Relaxed structures: Sn(100) on Mo2N(001) (anti-anatase structure)

The metal film is strained to fit the substrate, and the learned potential PET-MAD placed it. DFT then relaxed the substrate's upper half and the film's two nearest planes, with the rest of the film rigid.

The strained film alone (48 Sn atoms), relaxed in r2SCAN+rVV10:
48
Lattice="4.2477 8.4955 0 -8.4955 8.4955 0 0 0 32.7058" pbc="T T F"
Sn -1.218 3.527 18.276
Sn -6.21 6.305 18.252
Sn 0.207 6.395 18.317
Sn -2.868 6.706 18.284
Sn -4.787 9.199 18.323
Sn 1.589 9.214 18.265
Sn -7.838 9.522 18.287
Sn -1.447 9.537 18.278
Sn -3.364 11.995 18.293
Sn -6.404 12.366 18.261
Sn -0.027 12.377 18.32
Sn -5.023 15.197 18.311
Sn -1.255 3.499 21.219
Sn -6.213 6.353 21.211
Sn -2.846 6.732 21.22
Sn 1.569 9.169 21.218
Sn -7.815 9.549 21.229
Sn -1.447 9.564 21.22
Sn -3.369 12.004 21.236
Sn -6.389 12.377 21.21
Sn 0.161 6.322 21.252
Sn -4.797 9.193 21.253
Sn -0.02 12.4 21.252
Sn -4.993 15.221 21.254
Sn -0.991 4.052 24.185
Sn -3.115 6.176 24.185
Sn -5.947 6.884 24.185
Sn 0.425 6.884 24.185
Sn -8.071 9.007 24.185
Sn -1.699 9.007 24.185
Sn -4.531 9.715 24.185
Sn 1.84 9.715 24.185
Sn -6.655 11.839 24.185
Sn -0.283 11.839 24.185
Sn -3.115 12.547 24.185
Sn -5.239 14.671 24.185
Sn -1.345 3.344 27.119
Sn 0.071 6.176 27.119
Sn -2.761 6.884 27.119
Sn -4.885 9.007 27.119
Sn 1.487 9.007 27.119
Sn -7.717 9.715 27.119
Sn -1.345 9.715 27.119
Sn -3.469 11.839 27.119
Sn -6.301 12.547 27.119
Sn 0.071 12.547 27.119
Sn -2.053 14.671 27.119
Sn -4.885 15.379 27.119

The substrate's slab alone (72 Mo and 36 N atoms), relaxed in r2SCAN+rVV10:
108
Lattice="4.2477 8.4955 0 -8.4955 8.4955 0 0 0 32.7058" pbc="T T F"
N -0.001 2.123 5.5
N -4.248 6.371 5.5
N -0.001 6.371 5.5
N -4.248 10.618 5.5
N -0.001 10.618 5.5
N -4.248 14.866 5.5
Mo -4.236 4.249 5.77
Mo 0.012 4.249 5.77
Mo -8.483 8.496 5.77
Mo -4.236 8.496 5.77
Mo 0.012 8.497 5.77
Mo -4.236 12.744 5.77
Mo -2.124 2.125 5.861
Mo -6.372 6.373 5.861
Mo -2.124 6.373 5.861
Mo 2.123 6.373 5.861
Mo -6.372 10.621 5.861
Mo -2.124 10.621 5.861
Mo -2.12 4.246 7.546
Mo -6.368 8.494 7.546
Mo -2.12 8.494 7.546
Mo 2.127 8.494 7.546
Mo -6.368 12.741 7.546
Mo -2.121 12.741 7.546
Mo -0.006 2.123 7.66
Mo -4.254 6.371 7.66
Mo -0.007 6.371 7.66
Mo -4.254 10.619 7.66
Mo -0.007 10.619 7.66
Mo -4.254 14.867 7.66
N -0.001 4.247 7.765
N -4.248 8.495 7.765
N -0.001 8.495 7.765
N 4.247 8.495 7.765
N -4.248 12.742 7.765
N -0.001 12.743 7.765
Mo -2.124 2.124 9.612
Mo -6.372 6.372 9.612
Mo -2.124 6.372 9.612
Mo 2.124 6.372 9.612
Mo -6.372 10.619 9.612
Mo -2.124 10.619 9.612
N -2.124 4.248 9.722
N 2.124 4.248 9.722
N -6.372 8.495 9.722
N -2.124 8.495 9.722
N 2.124 8.495 9.722
N -2.124 12.743 9.722
Mo 0 0 9.833
Mo -4.248 4.248 9.833
Mo 0 4.248 9.833
Mo -4.248 8.495 9.833
Mo 0 8.495 9.833
Mo -4.248 12.743 9.833
Mo 0 2.124 11.493
Mo -4.248 6.371 11.492
Mo 0 6.371 11.493
Mo -4.248 10.618 11.492
Mo 0 10.618 11.493
Mo -4.248 14.866 11.492
N -2.127 2.126 11.724
N -6.375 6.374 11.723
N -2.127 6.374 11.723
N 2.121 6.373 11.723
N -6.375 10.621 11.723
N -2.127 10.622 11.723
Mo -2.105 4.247 11.787
Mo -6.353 8.495 11.787
Mo -2.106 8.495 11.787
Mo 2.142 8.496 11.788
Mo -6.353 12.744 11.787
Mo -2.106 12.743 11.787
N 0.014 2.124 13.596
N -4.233 6.371 13.595
N 0.014 6.372 13.595
N -4.234 10.619 13.595
N 0.015 10.619 13.595
N -4.234 14.867 13.595
Mo -4.242 4.246 13.728
Mo 0.004 4.247 13.728
Mo -8.491 8.495 13.728
Mo -4.243 8.494 13.727
Mo 0.006 8.494 13.728
Mo -4.243 12.742 13.727
Mo -2.114 2.117 13.868
Mo -6.362 6.364 13.863
Mo -2.115 6.363 13.866
Mo 2.134 6.368 13.865
Mo -6.361 10.614 13.862
Mo -2.115 10.611 13.863
Mo -2.114 4.258 15.526
Mo -6.362 8.503 15.526
Mo -2.114 8.506 15.526
Mo 2.134 8.502 15.526
Mo -6.361 12.75 15.525
Mo -2.114 12.751 15.526
Mo 0.015 2.123 15.608
Mo -4.254 6.364 15.608
Mo 0.003 6.369 15.607
Mo -4.249 10.615 15.608
Mo -0.01 10.613 15.607
Mo -4.24 14.867 15.608
N -4.234 4.239 15.891
N 0.01 4.244 15.89
N -8.485 8.493 15.89
N -4.236 8.488 15.888
N 0.013 8.49 15.891
N -4.236 12.739 15.888

The strained film alone (48 Sn atoms), relaxed in r2SCAN+rVV10:
48
Lattice="4.2477 8.4955 0 -8.4955 8.4955 0 0 0 32.7058" pbc="T T F"
Sn -1.318 3.878 18.104
Sn -3.125 6.489 18.103
Sn -6.274 6.71 18.104
Sn 0.098 6.71 18.104
Sn -8.081 9.321 18.103
Sn -1.709 9.321 18.103
Sn -4.858 9.542 18.104
Sn 1.514 9.542 18.104
Sn -6.665 12.153 18.103
Sn -0.293 12.153 18.103
Sn -3.442 12.374 18.104
Sn -5.249 14.984 18.103
Sn 0.501 1.11 21.039
Sn -1.4 3.596 21.039
Sn 1.916 3.942 21.039
Sn -6.355 6.427 21.039
Sn 0.016 6.427 21.039
Sn -3.039 6.774 21.039
Sn 3.332 6.774 21.039
Sn -4.939 9.259 21.039
Sn 1.432 9.259 21.039
Sn -1.623 9.606 21.039
Sn -3.523 12.091 21.039
Sn -0.207 12.437 21.039
Sn 0.256 0.583 24.001
Sn 1.672 3.415 24.001
Sn -1.159 4.123 24.001
Sn -3.283 6.246 24.001
Sn 3.088 6.246 24.001
Sn -6.115 6.954 24.001
Sn 0.256 6.954 24.001
Sn -1.867 9.078 24.001
Sn -4.699 9.786 24.001
Sn 1.672 9.786 24.001
Sn -0.451 11.91 24.001
Sn -3.283 12.618 24.001
Sn 0.61 1.291 26.934
Sn -1.513 3.415 26.934
Sn 2.026 4.123 26.934
Sn -0.097 6.246 26.934
Sn -2.929 6.954 26.934
Sn 3.442 6.954 26.934
Sn -5.053 9.078 26.934
Sn 1.319 9.078 26.934
Sn -1.513 9.786 26.934
Sn -3.637 11.91 26.934
Sn -0.097 12.618 26.934
Sn -2.221 14.742 26.934
